Relaxed structures from a DFT study of an adlayer of NiCp on Si-terminated NiSi2(111)

They can include metastable forms and reference structures, such as a clean host or a free molecule. Learned potentials proposed many of the starting structures, and made any amorphous part.

A slab (C30H30Ni54Si96), relaxed in rev-vdW-DF2 with the first 72 atoms held:
210
Lattice="13.3188 0 0 -6.6594 11.5344 0 0 0 30" pbc="T T F"
Si 2.22 0 6
Si 8.879 0 6
Si -1.11 1.922 6
Si 5.549 1.922 6
Si 2.22 3.845 6
Si 8.879 3.845 6
Si -1.11 5.767 6
Si 5.55 5.767 6
Si -4.44 7.69 6
Si 2.22 7.69 6
Si -1.11 9.612 6
Si 5.55 9.612 6
Ni 4.44 0 6.785
Ni 11.099 0 6.785
Ni 1.11 1.922 6.785
Ni 7.769 1.922 6.785
Ni -2.22 3.845 6.785
Ni 4.44 3.845 6.785
Ni 1.11 5.767 6.785
Ni 7.769 5.767 6.785
Ni -2.22 7.69 6.785
Ni 4.44 7.69 6.785
Ni -5.549 9.612 6.785
Ni 1.11 9.612 6.785
Si 0 0 7.57
Si 6.659 0 7.57
Si 3.33 1.922 7.57
Si 9.989 1.922 7.57
Si 0 3.845 7.57
Si 6.659 3.845 7.57
Si -3.33 5.767 7.57
Si 3.33 5.767 7.57
Si 0 7.69 7.57
Si 6.659 7.69 7.57
Si -3.33 9.612 7.57
Si 3.33 9.612 7.57
Si 4.44 0 9.139
Si 11.099 0 9.139
Si 1.11 1.922 9.139
Si 7.769 1.922 9.139
Si -2.22 3.845 9.139
Si 4.44 3.845 9.139
Si 1.11 5.767 9.139
Si 7.769 5.767 9.139
Si -2.22 7.69 9.139
Si 4.44 7.69 9.139
Si -5.549 9.612 9.139
Si 1.11 9.612 9.139
Ni 0 0 9.924
Ni 6.659 0 9.924
Ni 3.33 1.922 9.924
Ni 9.989 1.922 9.924
Ni 0 3.845 9.924
Ni 6.659 3.845 9.924
Ni -3.33 5.767 9.924
Ni 3.33 5.767 9.924
Ni 0 7.69 9.924
Ni 6.659 7.69 9.924
Ni -3.33 9.612 9.924
Ni 3.33 9.612 9.924
Si 2.22 0 10.709
Si 8.879 0 10.709
Si -1.11 1.922 10.709
Si 5.549 1.922 10.709
Si 2.22 3.845 10.709
Si 8.879 3.845 10.709
Si -1.11 5.767 10.709
Si 5.55 5.767 10.709
Si -4.44 7.69 10.709
Si 2.22 7.69 10.709
Si -1.11 9.612 10.709
Si 5.55 9.612 10.709
Si 0.009 0.014 12.281
Si 6.661 0.017 12.299
Si 3.341 1.927 12.294
Si 9.991 1.947 12.286
Si 6.668 3.842 12.283
Si 0.011 3.872 12.282
Si -3.311 5.775 12.283
Si 3.324 5.781 12.285
Si 0.008 7.707 12.298
Si 6.668 7.693 12.273
Si -3.32 9.625 12.278
Si 3.342 9.623 12.293
Ni 8.888 0.018 13.045
Ni -1.099 1.952 13.032
Ni 2.23 3.856 13.05
Ni 5.55 5.763 13.013
Ni -4.434 7.697 13.031
Ni -4.436 11.528 13.042
Ni 5.556 1.941 13.075
Ni 8.884 3.866 13.059
Ni -1.101 5.781 13.07
Ni 2.228 7.705 13.068
Ni -1.118 9.627 13.06
Ni 5.583 9.602 13.051
Si 11.119 0.004 13.779
Si 1.125 1.926 13.824
Si 4.426 0.009 13.885
Si 7.773 1.934 13.88
Si 4.42 3.843 13.902
Si -2.215 3.851 13.878
Si 1.116 5.762 13.879
Si 7.764 5.769 13.861
Si -2.207 7.697 13.879
Si 4.448 7.696 13.856
Si -5.535 9.625 13.91
Si 1.098 9.635 13.857
Si 5.517 5.76 15.311
Si -4.444 7.704 15.327
Si 8.885 0.022 15.448
Si -1.112 1.925 15.406
Si 2.209 0.01 15.456
Si 5.559 1.944 15.505
Si 2.233 3.857 15.489
Si 8.873 3.854 15.474
Si -1.128 5.785 15.493
Si 2.183 7.71 15.465
Si -1.143 9.643 15.495
Si 5.602 9.588 15.459
Ni 4.49 11.516 16.013
Ni 1.096 1.921 16.07
Ni 7.731 5.779 16.141
Ni 4.42 7.711 16.139
Ni 1.064 9.66 16.14
Ni 4.398 0.029 16.168
Ni 7.813 1.918 16.172
Ni 4.393 3.824 16.202
Ni 11.087 3.826 16.185
Ni 1.091 5.754 16.16
Ni -2.212 7.701 16.169
Ni -5.545 9.631 16.234
Si 3.321 9.664 16.835
Si -0.006 3.808 16.905
Si 6.589 0.054 17.014
Si 10.076 1.832 16.984
Si 6.663 3.835 16.977
Si 9.982 5.677 16.993
Si 0.05 7.693 17.022
Si -0.013 0.057 17.098
Si 6.626 7.724 17.083
Si -3.311 9.68 17.082
Si 3.324 1.835 17.205
Si 3.172 5.953 17.164
Ni 5.434 5.834 17.543
Ni 8.89 7.604 17.57
Ni 11.28 0.318 18.412
Ni 1.236 1.59 18.455
Ni 1.389 6.6 18.532
Ni 4.985 0.617 18.552
C 3.292 9.793 18.801
H 6.001 2.653 18.851
C 6.497 3.644 18.942
C 0.155 3.794 18.883
H 2.414 4.126 18.917
H 2.672 8.901 19.009
H 1.756 11.457 19.011
H -0.214 4.818 19.119
C -3.102 9.686 19.065
H 5.386 9.002 19.208
C 1.575 3.522 19.25
H -2.53 7.495 19.294
C -3.335 8.224 19.265
H -2.097 10.074 19.305
C 2.749 11.092 19.269
H 8.642 3.13 19.398
C 4.657 9.793 19.381
H 11.669 2.579 19.544
H 4.579 4.751 19.489
C 5.67 4.763 19.465
C -0.569 2.71 19.59
C 7.779 3.765 19.606
C -4.283 10.329 19.657
H -4.433 11.409 19.674
C -4.631 8.067 19.783
H 0.856 8.711 19.946
H 7.073 1.295 19.982
C -5.181 9.375 20.044
H 8.259 7.131 20.123
C 10.279 0.152 20.197
C 1.649 2.503 20.215
C 1.031 7.673 20.217
C 6.189 0.731 20.267
H 3.292 7.467 20.289
C 4.812 10.87 20.258
C 0.316 1.984 20.39
C 7.752 4.864 20.443
C 6.463 5.469 20.372
C 2.305 7.026 20.411
H 4.667 2.372 20.524
H 7.149 9.552 20.459
C 4.914 1.315 20.61
H 10.066 1.036 20.799
H 2.534 2.201 20.764
C 0.035 6.819 20.804
H -1.032 7.035 20.832
H 0.454 10.326 20.915
C -0.4 10.996 20.938
H 5.67 11.039 20.901
H 8.587 5.214 21.049
H 6.131 6.329 20.956
H 0.048 1.188 21.081
C 2.056 5.82 21.135
H 2.821 5.111 21.449
C 0.676 5.71 21.382
C 4.255 0.394 21.473
C -1.576 10.806 21.67
H 3.268 0.521 21.916
H 0.182 4.876 21.88
H -1.83 9.923 22.254

A slab (C30H30Ni54Si96), relaxed in rev-vdW-DF2 with the first 72 atoms held:
210
Lattice="13.3188 0 0 -6.6594 11.5344 0 0 0 30" pbc="T T F"
Si 2.22 0 6
Si 8.879 0 6
Si -1.11 1.922 6
Si 5.549 1.922 6
Si 2.22 3.845 6
Si 8.879 3.845 6
Si -1.11 5.767 6
Si 5.55 5.767 6
Si -4.44 7.69 6
Si 2.22 7.69 6
Si -1.11 9.612 6
Si 5.55 9.612 6
Ni 4.44 0 6.785
Ni 11.099 0 6.785
Ni 1.11 1.922 6.785
Ni 7.769 1.922 6.785
Ni -2.22 3.845 6.785
Ni 4.44 3.845 6.785
Ni 1.11 5.767 6.785
Ni 7.769 5.767 6.785
Ni -2.22 7.69 6.785
Ni 4.44 7.69 6.785
Ni -5.549 9.612 6.785
Ni 1.11 9.612 6.785
Si 0 0 7.57
Si 6.659 0 7.57
Si 3.33 1.922 7.57
Si 9.989 1.922 7.57
Si 0 3.845 7.57
Si 6.659 3.845 7.57
Si -3.33 5.767 7.57
Si 3.33 5.767 7.57
Si 0 7.69 7.57
Si 6.659 7.69 7.57
Si -3.33 9.612 7.57
Si 3.33 9.612 7.57
Si 4.44 0 9.139
Si 11.099 0 9.139
Si 1.11 1.922 9.139
Si 7.769 1.922 9.139
Si -2.22 3.845 9.139
Si 4.44 3.845 9.139
Si 1.11 5.767 9.139
Si 7.769 5.767 9.139
Si -2.22 7.69 9.139
Si 4.44 7.69 9.139
Si -5.549 9.612 9.139
Si 1.11 9.612 9.139
Ni 0 0 9.924
Ni 6.659 0 9.924
Ni 3.33 1.922 9.924
Ni 9.989 1.922 9.924
Ni 0 3.845 9.924
Ni 6.659 3.845 9.924
Ni -3.33 5.767 9.924
Ni 3.33 5.767 9.924
Ni 0 7.69 9.924
Ni 6.659 7.69 9.924
Ni -3.33 9.612 9.924
Ni 3.33 9.612 9.924
Si 2.22 0 10.709
Si 8.879 0 10.709
Si -1.11 1.922 10.709
Si 5.549 1.922 10.709
Si 2.22 3.845 10.709
Si 8.879 3.845 10.709
Si -1.11 5.767 10.709
Si 5.55 5.767 10.709
Si -4.44 7.69 10.709
Si 2.22 7.69 10.709
Si -1.11 9.612 10.709
Si 5.55 9.612 10.709
Si 0.012 0.015 12.289
Si 6.657 0.016 12.277
Si 3.337 1.941 12.296
Si 9.999 1.944 12.282
Si 0.005 3.848 12.289
Si 6.661 3.846 12.291
Si -3.32 5.76 12.289
Si 3.346 5.776 12.29
Si 0.021 7.681 12.265
Si 6.656 7.689 12.29
Si -3.323 9.627 12.273
Si 3.353 9.618 12.294
Ni 8.876 0.026 13.005
Ni -4.436 7.699 13.014
Ni -1.096 9.6 13.012
Ni 2.234 0.01 13.054
Ni -1.111 1.93 13.064
Ni 5.553 1.924 13.084
Ni 8.879 3.842 13.068
Ni 2.22 3.866 13.058
Ni -1.092 5.769 13.059
Ni 5.556 5.759 13.085
Ni 2.228 7.693 13.052
Ni 5.58 9.617 13.075
Si 1.12 1.925 13.847
Si -2.213 7.683 13.822
Si 1.12 9.618 13.817
Si -2.207 11.517 13.831
Si 4.439 11.533 13.84
Si 7.754 1.94 13.926
Si 4.432 3.831 13.886
Si 11.094 3.847 13.871
Si 1.12 5.772 13.908
Si 7.775 5.763 13.864
Si 4.451 7.691 13.864
Si -5.529 9.631 13.906
Si 8.888 0.027 15.307
Si 8.865 7.699 15.316
Si -1.077 9.59 15.354
Si -1.108 1.928 15.48
Si 5.574 1.909 15.523
Si 8.87 3.847 15.511
Si 2.196 3.884 15.466
Si 5.551 5.746 15.493
Si -1.071 5.756 15.452
Si 2.25 7.689 15.451
Si 5.577 9.633 15.509
Si -4.424 11.526 15.472
Ni 11.098 0.007 16.122
Ni 1.126 1.938 16.107
Ni -2.221 7.665 16.093
Ni 4.447 7.68 16.145
Ni 1.131 9.614 16.094
Ni -2.181 11.453 16.079
Ni 7.736 1.944 16.235
Ni 4.393 3.804 16.176
Ni -2.181 3.865 16.153
Ni 1.132 5.789 16.236
Ni 7.774 5.783 16.158
Ni -5.488 9.654 16.211
Si 3.337 1.849 16.852
Si -0.027 7.747 16.866
Si 6.676 7.754 16.926
Si -0.006 0.095 17.047
Si 9.988 1.972 16.987
Si 0.029 3.787 17.022
Si -3.266 5.711 16.967
Si 3.394 5.742 17.022
Si 3.332 9.536 16.96
Si -0.071 11.416 17.128
Si 6.502 3.966 17.158
Si -3.065 9.57 17.201
Ni -4.273 7.684 17.575
Ni 2.188 11.453 17.558
Ni 0.187 1.979 18.458
Ni -1.521 8.112 18.542
Ni -1.807 10.893 18.535
Ni 4.594 4.665 18.633
C 3.495 1.456 18.72
C 10.234 2.065 18.941
H 5.744 6.846 18.872
C 6.496 7.645 18.882
H -4.682 11.272 18.918
H 5.692 2.054 18.996
H 11.267 2.433 19.066
H 1.237 7.408 19.126
C 2.956 0.13 19.187
C 9.949 0.631 19.236
C 4.911 1.336 19.23
H 2.949 2.301 19.192
H -0.605 5.406 19.19
C 7.87 7.297 19.326
H 5.279 9.488 19.321
H 4.077 11.42 19.303
H 8.227 6.27 19.401
C 9.116 2.799 19.531
H 9.011 3.885 19.497
C 0.225 7.475 19.526
C 6.206 8.935 19.476
C -0.722 6.397 19.624
C 8.67 0.561 19.81
H 4.009 7.06 19.915
C 8.193 1.911 20.014
H 1.995 5.303 20.041
C 4.119 6.001 20.137
C 8.335 8.38 20.079
H 0.923 3.627 20.21
C 3.035 5.068 20.249
C -0.321 8.605 20.219
C 7.317 9.373 20.167
H 1.567 11.197 20.237
C 4.972 0.395 20.284
C -2.923 11.188 20.255
H 1.248 0.962 20.421
C 0.133 2.91 20.417
C -1.828 6.853 20.38
H 0.184 9.55 20.387
C 0.292 1.481 20.49
H 7.239 2.177 20.46
C 5.311 5.317 20.532
H -2.714 6.273 20.628
H -4.014 8.421 20.559
H 6.3 5.746 20.653
H -5.905 10.326 20.68
C 3.542 3.856 20.774
C -1.582 8.205 20.751
C 4.94 3.992 20.906
H -3.21 10.393 20.933
H 5.789 0.258 20.991
H 2.958 2.981 21.044
C -1.064 3.234 21.127
C 12.498 0.974 21.234
H 5.618 3.239 21.297
H -1.467 4.235 21.257
H -2.199 8.805 21.41
H 5.651 11.459 21.463
C 11.689 2.05 21.625
H 10.746 1.975 22.165

A slab (C40H40Ni56Si96), relaxed in rev-vdW-DF2 with the first 72 atoms held:
232
Lattice="13.3188 0 0 -6.6594 11.5344 0 0 0 30" pbc="T T F"
Si 2.22 0 6
Si 8.879 0 6
Si -1.11 1.922 6
Si 5.549 1.922 6
Si 2.22 3.845 6
Si 8.879 3.845 6
Si -1.11 5.767 6
Si 5.55 5.767 6
Si -4.44 7.69 6
Si 2.22 7.69 6
Si -1.11 9.612 6
Si 5.55 9.612 6
Ni 4.44 0 6.785
Ni 11.099 0 6.785
Ni 1.11 1.922 6.785
Ni 7.769 1.922 6.785
Ni -2.22 3.845 6.785
Ni 4.44 3.845 6.785
Ni 1.11 5.767 6.785
Ni 7.769 5.767 6.785
Ni -2.22 7.69 6.785
Ni 4.44 7.69 6.785
Ni -5.549 9.612 6.785
Ni 1.11 9.612 6.785
Si 0 0 7.57
Si 6.659 0 7.57
Si 3.33 1.922 7.57
Si 9.989 1.922 7.57
Si 0 3.845 7.57
Si 6.659 3.845 7.57
Si -3.33 5.767 7.57
Si 3.33 5.767 7.57
Si 0 7.69 7.57
Si 6.659 7.69 7.57
Si -3.33 9.612 7.57
Si 3.33 9.612 7.57
Si 4.44 0 9.139
Si 11.099 0 9.139
Si 1.11 1.922 9.139
Si 7.769 1.922 9.139
Si -2.22 3.845 9.139
Si 4.44 3.845 9.139
Si 1.11 5.767 9.139
Si 7.769 5.767 9.139
Si -2.22 7.69 9.139
Si 4.44 7.69 9.139
Si -5.549 9.612 9.139
Si 1.11 9.612 9.139
Ni 0 0 9.924
Ni 6.659 0 9.924
Ni 3.33 1.922 9.924
Ni 9.989 1.922 9.924
Ni 0 3.845 9.924
Ni 6.659 3.845 9.924
Ni -3.33 5.767 9.924
Ni 3.33 5.767 9.924
Ni 0 7.69 9.924
Ni 6.659 7.69 9.924
Ni -3.33 9.612 9.924
Ni 3.33 9.612 9.924
Si 2.22 0 10.709
Si 8.879 0 10.709
Si -1.11 1.922 10.709
Si 5.549 1.922 10.709
Si 2.22 3.845 10.709
Si 8.879 3.845 10.709
Si -1.11 5.767 10.709
Si 5.55 5.767 10.709
Si -4.44 7.69 10.709
Si 2.22 7.69 10.709
Si -1.11 9.612 10.709
Si 5.55 9.612 10.709
Si 6.649 0.015 12.303
Si 13.308 0.015 12.303
Si 3.33 1.941 12.292
Si 9.99 1.941 12.292
Si -0.008 3.855 12.299
Si 6.652 3.855 12.299
Si -3.312 5.78 12.271
Si 3.347 5.78 12.271
Si 0.011 7.696 12.285
Si 6.671 7.696 12.285
Si -3.318 9.631 12.275
Si 3.342 9.631 12.275
Ni 2.219 0.01 13.038
Ni 8.879 0.01 13.038
Ni 2.224 3.874 13.033
Ni 8.883 3.874 13.033
Ni -4.407 7.699 13.023
Ni 2.252 7.699 13.023
Ni -1.111 9.604 13.043
Ni 5.549 9.604 13.043
Ni 5.53 1.938 13.095
Ni 12.189 1.938 13.095
Ni -1.11 5.779 13.065
Ni 5.549 5.779 13.065
Si 1.119 1.941 13.8
Si 7.778 1.941 13.8
Si 1.113 5.793 13.816
Si 7.772 5.793 13.816
Si 1.113 9.604 13.794
Si 7.772 9.604 13.794
Si -2.237 3.88 13.905
Si 4.423 3.88 13.905
Si -2.211 7.692 13.915
Si 4.449 7.692 13.915
Si -2.223 11.508 13.873
Si 4.436 11.508 13.873
Si 2.222 0.018 15.443
Si 8.881 0.018 15.444
Si 2.213 3.884 15.434
Si 8.873 3.883 15.434
Si -4.384 7.711 15.393
Si 2.275 7.71 15.393
Si 5.489 1.935 15.53
Si 12.148 1.935 15.53
Si -1.124 5.802 15.485
Si 5.535 5.802 15.485
Si -1.113 9.599 15.47
Si 5.547 9.598 15.47
Ni -5.531 9.608 16.034
Ni 1.128 9.607 16.034
Ni 1.102 1.964 16.052
Ni 7.762 1.964 16.052
Ni 1.119 5.817 16.067
Ni 7.778 5.817 16.067
Ni 4.369 3.918 16.224
Ni 11.028 3.918 16.225
Ni -2.171 7.698 16.249
Ni 4.489 7.698 16.249
Ni -2.257 11.492 16.168
Ni 4.402 11.491 16.168
Si 0.026 0.004 16.815
Si 6.685 0.004 16.816
Si -0.033 3.885 16.806
Si 6.626 3.886 16.806
Si 3.303 1.933 16.971
Si 9.963 1.933 16.971
Si 3.201 5.862 17.136
Si 9.861 5.863 17.135
Si 0.147 7.725 17.127
Si 6.806 7.725 17.127
Si -3.395 9.548 17.089
Si 3.265 9.548 17.089
Ni -5.294 9.267 18.475
Ni 1.366 9.266 18.475
Ni 1.283 6.219 18.558
Ni 7.944 6.219 18.557
Ni -3.267 7.7 18.564
Ni 3.392 7.699 18.565
C 0.299 0.004 18.73
C 6.959 0.003 18.73
Ni 4.322 2.883 18.666
Ni 10.983 2.88 18.668
C -0.077 4.086 18.697
C 6.582 4.086 18.697
H 2.527 0.495 18.814
H 9.187 0.494 18.814
H -1.572 5.8 18.914
H 5.09 5.802 18.915
H -0.154 0.976 19.029
H 6.506 0.975 19.031
H 8.698 3.349 19.03
H 2.041 3.353 19.031
H -0.628 3.16 19.124
H 6.03 3.161 19.124
C -4.94 11.373 19.134
C 1.72 11.371 19.134
C -0.609 5.386 19.203
C 6.053 5.388 19.203
C 1.28 4.083 19.295
C 7.939 4.08 19.295
H -1.375 10.085 19.253
H 5.284 10.086 19.253
C -0.329 10.351 19.38
C 6.33 10.351 19.38
H 4.394 0.464 20.019
H 11.051 0.464 20.02
H -1.22 8.083 19.966
H 5.44 8.083 19.968
C -4.816 10.403 20.136
C 1.844 10.402 20.136
C 1.361 5.024 20.319
C 8.023 5.022 20.317
C 0.184 5.844 20.27
C 6.847 5.844 20.269
H -3.006 6.155 20.31
H 3.652 6.156 20.309
C 0.56 9.771 20.3
C 7.22 9.772 20.3
C 4.648 1.445 20.414
C 11.307 1.444 20.414
H 2.632 2.391 20.585
H 9.292 2.394 20.587
C 3.712 2.522 20.621
C 10.373 2.521 20.625
C -3.185 7.199 20.581
C 3.474 7.2 20.581
C -2.085 8.135 20.62
C 4.574 8.135 20.623
H -3.915 10.174 20.699
H 2.745 10.172 20.7
H 2.161 5.101 21.045
H 8.825 5.099 21.042
H -0.084 6.636 20.963
H 6.582 6.637 20.963
H 0.351 8.99 21.023
H 7.01 8.991 21.023
C -0.823 1.755 21.139
C 5.835 1.759 21.139
H 0.066 1.13 21.216
H 6.725 1.136 21.218
C 4.377 3.494 21.441
C 11.04 3.491 21.446
C -4.02 7.523 21.731
C 2.638 7.523 21.731
C -2.265 8.988 21.706
C 4.395 8.987 21.709
C -0.997 3.005 21.754
C 5.659 3.011 21.751
H 3.953 4.423 21.818
H 10.617 4.419 21.825
H -1.627 9.823 21.993
H 5.033 9.821 21.997
H 1.746 6.993 22.053
H 8.408 6.992 22.054
H -0.251 3.522 22.356
H 6.403 3.53 22.353
C -3.455 8.587 22.399
C 3.204 8.586 22.401
H -3.853 9.068 23.292
H 2.805 9.067 23.294

A slab (C40H40Ni56Si96), relaxed in rev-vdW-DF2 with the first 72 atoms held:
232
Lattice="13.3188 0 0 -6.6594 11.5344 0 0 0 30" pbc="T T F"
Si 2.22 0 6
Si 8.879 0 6
Si -1.11 1.922 6
Si 5.549 1.922 6
Si 2.22 3.845 6
Si 8.879 3.845 6
Si -1.11 5.767 6
Si 5.55 5.767 6
Si -4.44 7.69 6
Si 2.22 7.69 6
Si -1.11 9.612 6
Si 5.55 9.612 6
Ni 4.44 0 6.785
Ni 11.099 0 6.785
Ni 1.11 1.922 6.785
Ni 7.769 1.922 6.785
Ni -2.22 3.845 6.785
Ni 4.44 3.845 6.785
Ni 1.11 5.767 6.785
Ni 7.769 5.767 6.785
Ni -2.22 7.69 6.785
Ni 4.44 7.69 6.785
Ni -5.549 9.612 6.785
Ni 1.11 9.612 6.785
Si 0 0 7.57
Si 6.659 0 7.57
Si 3.33 1.922 7.57
Si 9.989 1.922 7.57
Si 0 3.845 7.57
Si 6.659 3.845 7.57
Si -3.33 5.767 7.57
Si 3.33 5.767 7.57
Si 0 7.69 7.57
Si 6.659 7.69 7.57
Si -3.33 9.612 7.57
Si 3.33 9.612 7.57
Si 4.44 0 9.139
Si 11.099 0 9.139
Si 1.11 1.922 9.139
Si 7.769 1.922 9.139
Si -2.22 3.845 9.139
Si 4.44 3.845 9.139
Si 1.11 5.767 9.139
Si 7.769 5.767 9.139
Si -2.22 7.69 9.139
Si 4.44 7.69 9.139
Si -5.549 9.612 9.139
Si 1.11 9.612 9.139
Ni 0 0 9.924
Ni 6.659 0 9.924
Ni 3.33 1.922 9.924
Ni 9.989 1.922 9.924
Ni 0 3.845 9.924
Ni 6.659 3.845 9.924
Ni -3.33 5.767 9.924
Ni 3.33 5.767 9.924
Ni 0 7.69 9.924
Ni 6.659 7.69 9.924
Ni -3.33 9.612 9.924
Ni 3.33 9.612 9.924
Si 2.22 0 10.709
Si 8.879 0 10.709
Si -1.11 1.922 10.709
Si 5.549 1.922 10.709
Si 2.22 3.845 10.709
Si 8.879 3.845 10.709
Si -1.11 5.767 10.709
Si 5.55 5.767 10.709
Si -4.44 7.69 10.709
Si 2.22 7.69 10.709
Si -1.11 9.612 10.709
Si 5.55 9.612 10.709
Si 0.003 0.015 12.278
Si 6.693 0.005 12.292
Si 3.328 1.945 12.284
Si 10.008 1.913 12.299
Si 0.004 3.84 12.286
Si 6.671 3.86 12.287
Si -3.33 5.771 12.278
Si 3.339 5.763 12.301
Si 0.004 7.714 12.266
Si 6.659 7.694 12.295
Si -3.332 9.627 12.288
Si 3.345 9.643 12.294
Ni 2.217 0.027 13.032
Ni 5.571 1.923 13.009
Ni 8.885 3.84 13.039
Ni -1.094 5.787 13.009
Ni 2.218 7.705 12.986
Ni 8.876 7.687 13.03
Ni -1.101 9.632 13.043
Ni 5.563 9.636 13.05
Ni 8.903 0.009 13.111
Ni -1.1 1.908 13.085
Ni 2.201 3.848 13.087
Ni 5.56 5.763 13.105
Si 4.427 0.002 13.828
Si -2.207 3.853 13.777
Si -2.221 7.693 13.808
Si 4.441 7.719 13.79
Si -5.546 9.616 13.806
Si 1.101 1.915 13.934
Si 7.788 1.934 13.869
Si 4.425 3.822 13.853
Si 1.107 5.793 13.851
Si 7.801 5.753 13.885
Si 1.112 9.614 13.872
Si 4.468 11.514 13.981
Si 5.574 1.888 15.315
Si 2.267 7.732 15.303
Si 2.194 0.027 15.419
Si -1.107 5.807 15.372
Si -4.415 7.692 15.423
Si -1.102 9.607 15.445
Si 12.212 1.882 15.503
Si 2.21 3.834 15.519
Si 8.876 3.833 15.471
Si 5.509 9.602 15.529
Si 5.623 5.66 15.553
Si 2.27 11.518 15.568
Ni -2.214 3.862 15.995
Ni 4.476 7.598 16.014
Ni -5.521 9.607 16.04
Ni 4.439 3.758 16.11
Ni 1.084 5.835 16.13
Ni -2.235 7.701 16.066
Ni -2.27 11.501 16.1
Ni 7.778 1.932 16.15
Ni 7.888 5.735 16.181
Ni 1.114 9.611 16.164
Ni 1.06 1.958 16.272
Ni 4.473 11.484 16.325
Si 3.325 5.742 16.803
Si 6.707 7.657 16.769
Si -0.04 11.488 16.836
Si 10.09 1.969 16.948
Si -0.078 3.958 16.952
Si -3.162 5.798 17.079
Si -0.127 7.73 17.106
Si -3.325 9.585 17.126
Si -6.51 11.44 17.139
Si 3.159 1.751 17.176
Si 6.693 3.877 17.189
Ni 2.202 7.863 17.548
Ni 5.364 1.932 17.571
Si 2.879 10.105 17.764
Ni -1.899 4.235 18.366
H 8.339 1.156 18.453
Ni -2.06 7.901 18.459
Ni -5.274 9.851 18.476
Ni 1.584 1.01 18.679
C 3.563 5.562 18.728
C 6.696 7.688 18.691
C -0.082 11.463 18.735
H 5.144 9.38 18.782
C 10.455 2.162 18.909
H 4.551 5.099 18.851
H 6.128 6.782 18.996
H -0.172 10.403 19.026
H 2.199 3.808 19.098
C 3.348 6.996 19.081
C 6.099 8.985 19.126
H -0.633 1.73 19.156
H 8.697 3.583 19.215
C 2.381 4.87 19.233
H 8.815 7 19.225
H 4.159 7.697 19.233
H 4.435 0.249 19.304
C 7.817 0.617 19.274
C 5.414 0.721 19.265
H 10.086 1.125 19.267
C 11.848 2.407 19.349
C 8.048 7.767 19.33
Ni 6.383 3.281 19.393
C 9.748 3.358 19.416
C 2.061 7.103 19.638
C 1.501 5.781 19.745
H -0.036 8.654 19.744
H 3.466 2.297 19.939
Ni 2.58 10.954 19.907
H 0.509 5.563 20.124
H -1.258 6.276 20.112
H 1.677 7.994 20.119
C 6.863 9.554 20.141
C -1.426 3.507 20.234
H 7.28 5.488 20.244
C -1.018 8.518 20.191
C 5.893 1.539 20.347
C 7.307 1.585 20.28
C 10.587 4.11 20.256
C 8.086 8.808 20.266
C 2.574 1.87 20.392
H -3.639 11.185 20.414
C -1.614 7.236 20.48
C 2.324 0.465 20.618
H 6.592 10.426 20.712
H -0.556 3.807 20.812
H 10.296 4.995 20.812
H 4.623 5.208 20.827
C 6.844 4.694 20.857
H 4.274 8.866 21.043
H -4.419 8.995 20.962
H 7.921 2.029 21.053
C -1.566 9.454 21.135
H 5.14 11.472 21.1
H 5.289 1.903 21.18
H -1.3 10.507 21.208
C 1.739 2.599 21.287
C 5.461 4.724 21.316
C 3.679 9.74 21.287
H 1.73 3.682 21.39
C 4.154 11.095 21.351
C -2.5 7.416 21.572
C 1.354 0.395 21.679
C 9.751 0.367 21.812
C 2.33 9.723 21.759
H 1.697 8.853 21.904
H 9.791 1.445 21.955
H 8.675 3.982 21.993
C 7.596 4.12 21.966
H -3.129 6.656 22.035
C -2.44 8.77 21.98
C 1.959 11.055 22.043
C 1.004 1.69 22.069
H -5.646 11.021 22.17
H 0.978 11.379 22.382
C 5.392 4.114 22.561
H -3.002 9.208 22.805
H 0.293 1.947 22.853
C 6.717 3.741 22.961
H 4.483 3.951 23.137
H 6.981 3.243 23.893
